Relaxed surfaces of YNiAl (P-62m)

Miller indices refer to the conventional cell with roughly a = 7.0 Å, c = 3.8 Å. A slab's termination, or an adsorbate's site, needn't be the most stable one. Unless it was free, the lattice is the bulk crystal's, which may come from another functional.

A (11-21) slab (15 Al, 15 Ni and 15 Y atoms), relaxed in r2SCAN with the first 15 atoms held:
45
Lattice="7.985 0 0 -1.2647 7.8842 0 0 0 26.9975" pbc="T T F"
Y 6.191 3.347 11.393
Y 2.324 6.643 11.393
Ni 3.992 1.561 11.604
Ni 0.909 4.189 11.604
Al 5.09 5.971 12.812
Ni 0 0 12.895
Y 3.107 3.646 13.318
Al 2.352 0.568 13.581
Al 0.188 2.412 13.581
Y 5.407 0.892 13.974
Y 0.024 5.48 13.974
Ni 5.811 3.695 14.185
Ni 2.728 6.323 14.185
Al 0.188 0.22 15.393
Ni 1.819 2.133 15.476
Al 1.399 1.642 7.82
Ni 2.944 3.454 8.055
Y 6.179 7.249 8.263
Al 5.313 4.104 8.418
Al 3.211 5.895 8.418
Y 4.38 1.184 8.813
Y 0.475 4.512 8.813
Ni 7.063 2.041 8.943
Ni 0.897 7.297 8.943
Al 3.259 3.823 10.338
Ni 4.92 5.772 10.309
Y 1.28 1.501 10.786
Al 6.354 0.287 11.008
Al -0.723 6.319 11.008
Y 4.954 5.812 15.875
Al 4.169 2.719 16.18
Al 2.024 4.547 16.18
Y 7.249 3.011 16.506
Y 1.824 7.634 16.506
Ni 5.8 0.609 16.899
Ni -0.317 5.823 16.899
Al 2.039 2.392 18.031
Ni 3.712 4.355 18.031
Y 0.099 0.116 18.462
Al 6.04 4.874 18.697
Al 3.856 6.736 18.697
Ni 2.966 0.098 19.053
Y 4.899 2.025 19.137
Ni -0.373 2.945 19.053
Y 1.224 5.158 19.137

A (11-20) slab (9 Al, 9 Ni and 9 Y atoms), relaxed in r2SCAN with the first 9 atoms held:
27
Lattice="3.8106 0 0 0 12.1539 0 0 0 24.78" pbc="T T F"
Al 1.905 1.422 11.159
Al 1.905 10.732 11.159
Ni 0 0 11.98
Ni 1.905 4.051 11.98
Ni 1.905 8.103 11.98
Y 0 6.077 12.555
Y 0 2.54 13.446
Y 0 9.613 13.446
Al 1.905 0 13.621
Al 1.905 4.664 7.822
Al 1.905 7.489 7.822
Ni 0 6.077 8.513
Ni 1.905 2.193 8.686
Ni 1.905 9.96 8.686
Y 0 0 9.034
Y 0 3.521 9.986
Y 0 8.633 9.986
Al 1.905 6.077 10.209
Al 1.905 4.638 14.642
Al 1.905 7.516 14.642
Ni 0 6.077 15.36
Ni 1.905 2.079 15.482
Ni 1.905 10.075 15.482
Y 0 0 16.026
Y 0 3.609 16.885
Al 1.905 6.077 16.947
Y 0 8.545 16.885

A (10-10) slab (9 Al, 9 Ni and 9 Y atoms), relaxed in r2SCAN with the first 12 atoms held:
27
Lattice="3.8106 0 0 0 7.017 0 0 0 32.9271" pbc="T T F"
Al 1.905 0.821 13.123
Ni 1.905 3.509 13.727
Y 0 5.55 14.242
Y 0 2.042 15.238
Ni 1.905 0 15.753
Al 1.905 4.33 16.356
Al 1.905 1.867 17.778
Ni 0 3.509 17.778
Y 0 6.442 17.778
Al 1.905 4.33 19.2
Ni 1.905 0 19.804
Y 0 2.042 20.319
Ni 1.905 0.112 7.961
Y 0 2.011 8.244
Y 0 5.546 9.17
Ni 1.905 3.469 9.757
Al 1.905 0.813 10.314
Ni 0 0.002 11.69
Y 0 2.933 11.706
Al 1.905 5.367 11.694
Y 0 5.509 21.287
Ni 1.905 3.406 22.037
Al 1.905 0.769 22.385
Al 1.905 5.286 23.713
Ni 0 6.818 23.889
Y 0 2.766 23.955
Al 1.905 0.539 25.097

A (20-21) slab (15 Al, 15 Ni and 15 Y atoms), relaxed in r2SCAN with the first 16 atoms held:
45
Lattice="7.017 0 0 3.5085 9.7474 0 0 0 26.3865" pbc="T T F"
Al 1.642 1.49 11.609
Ni 3.509 5.732 12.401
Y 4.975 8.164 12.408
Al 6.196 0.603 12.721
Y 4.084 2.979 12.797
Ni 7.017 2.979 12.797
Al 6.196 5.356 12.873
Ni 3.509 0.227 13.193
Y 8.484 7.543 13.187
Al 1.642 4.469 13.985
Y 1.467 1.396 14.784
Ni 3.509 8.711 14.777
Al 6.196 3.583 15.097
Y 4.084 5.959 15.173
Ni 7.017 5.959 15.173
Al 6.196 8.335 15.249
Y 5.092 2.274 7.76
Ni 7.234 9.458 7.908
Y 7.613 6.701 8.017
Al 2.657 4.377 8.057
Ni 3.431 6.675 8.243
Al 9.685 9.035 8.185
Y 1.512 1.512 8.465
Ni 7.241 3.879 8.588
Al 5.184 8.245 9.142
Ni 3.504 2.769 9.901
Y 5.014 5.165 10.01
Al 2.671 7.365 10.389
Ni 3.559 9.743 10.404
Y 4.098 0.029 10.453
Al 6.24 2.37 10.511
Ni 7.031 6.996 10.725
Y 8.481 4.579 10.894
Y 5.006 0.789 15.472
Ni 3.494 3.237 15.639
Al 8.665 7.462 16.458
Y 8.451 4.39 17.121
Ni 7.015 1.919 17.292
Al 6.178 6.696 17.442
Ni 7.039 9.043 17.442
Al 2.631 1.613 17.634
Y 4.121 8.973 17.564
Ni 3.655 6.271 17.697
Y 4.997 3.796 17.848
Al 5.066 0.818 18.445

A (21-30) slab (15 Al, 15 Ni and 15 Y atoms), relaxed in r2SCAN with the first 14 atoms held:
45
Lattice="3.8106 0 0 0 18.5653 0 0 0 26.0187" pbc="T T F"
Y 0 9.717 11.102
Ni 0 0 11.478
Ni 1.905 14.587 12.244
Y 0 2.772 12.438
Al 1.905 7.872 12.7
Ni 1.905 10.609 13.009
Al 1.905 0.31 13.09
Al 1.905 5.079 13.238
Y 0 12.707 13.191
Y 0 16.348 13.398
Ni 0 6.63 13.775
Ni 1.905 2.652 14.541
Y 0 9.402 14.735
Al 1.905 14.502 14.997
Y 0 8.045 7.875
Ni 1.905 1.239 7.988
Al 1.905 13.229 8.257
Al 1.905 5.655 8.568
Y 0 17.932 8.567
Y 0 3.106 8.734
Al 1.905 10.45 8.696
Ni 1.905 15.773 8.66
Ni 0 11.915 9.127
Ni 1.905 8.001 9.746
Y 0 14.716 10.189
Al 1.905 1.238 10.4
Ni 1.905 3.943 10.607
Al 1.905 12.227 10.834
Y 0 6.084 10.927
Al 1.905 17.018 10.928
Y 0 0.77 15.435
Al 1.905 6.944 15.39
Al 1.905 11.652 15.514
Ni 1.905 17.179 15.464
Y 0 4.436 15.673
Ni 0 13.209 15.984
Ni 1.905 9.265 16.855
Y 0 15.951 17.066
Al 1.905 2.687 17.34
Ni 1.905 5.268 17.36
Al 1.905 13.462 17.506
Y 0 7.333 17.724
Al 1.905 18.465 17.697
Y 0 11.03 17.931
Ni 0 1.315 18.005

A (21-31) slab (18 Al, 18 Ni and 18 Y atoms), relaxed in r2SCAN with the first 22 atoms held:
54
Lattice="7.985 0 0 0.5538 10.3448 0 0 0 26.7804" pbc="T T F"
Y 3.107 0.651 11.262
Ni 5.811 1.52 11.256
Ni 3.637 5.42 11.584
Al 3.825 7.927 11.647
Ni 1.463 9.32 11.912
Al 2.006 3.547 11.982
Al 5.989 6.141 12.108
Y 1.059 6.553 12.407
Y 8.009 1.421 13.052
Y 4.926 3.361 13.229
Ni 7.63 4.23 13.224
Al 5.09 0.293 13.614
Ni 5.456 8.13 13.551
Ni 2.728 1.685 13.879
Al 3.825 6.257 13.949
Al 7.808 8.851 14.075
Y 2.878 9.263 14.374
Y 1.843 4.131 15.019
Y 6.744 6.071 15.196
Ni 1.463 6.94 15.191
Ni 6.72 0.495 15.519
Al 6.908 3.003 15.582
Al 0.186 2.49 7.915
Ni 7.904 0.016 7.956
Ni 6.015 3.748 8.239
Al 6.895 8.544 8.204
Al 2.252 0.651 8.273
Y 5.385 1.18 8.477
Y 4.985 6.359 9.166
Ni 4.545 9.209 9.169
Y 1.859 8.296 9.31
Ni 1.851 2.663 9.648
Al 1.896 5.122 9.682
Ni 7.663 6.629 9.843
Al 4.156 3.476 10.036
Al 0.15 0.811 10.148
Y 7.209 3.853 10.491
Y 6.734 9.051 11.137
Al 5.682 8.954 15.876
Al 1.069 1.225 16.022
Ni 4.58 4.419 15.961
Y 4.142 1.595 16.287
Y 3.724 6.878 16.948
Ni 3.298 9.738 17.148
Y 0.607 8.821 17.167
Ni 0.592 3.236 17.457
Al 0.75 5.684 17.545
Ni 6.521 7.116 17.643
Al 6.869 1.406 17.874
Al 2.939 3.91 17.967
Y 6.061 4.317 18.331
Ni 4.5 2.041 18.803
Y 5.504 9.529 18.766
Y 1.804 1.268 18.97
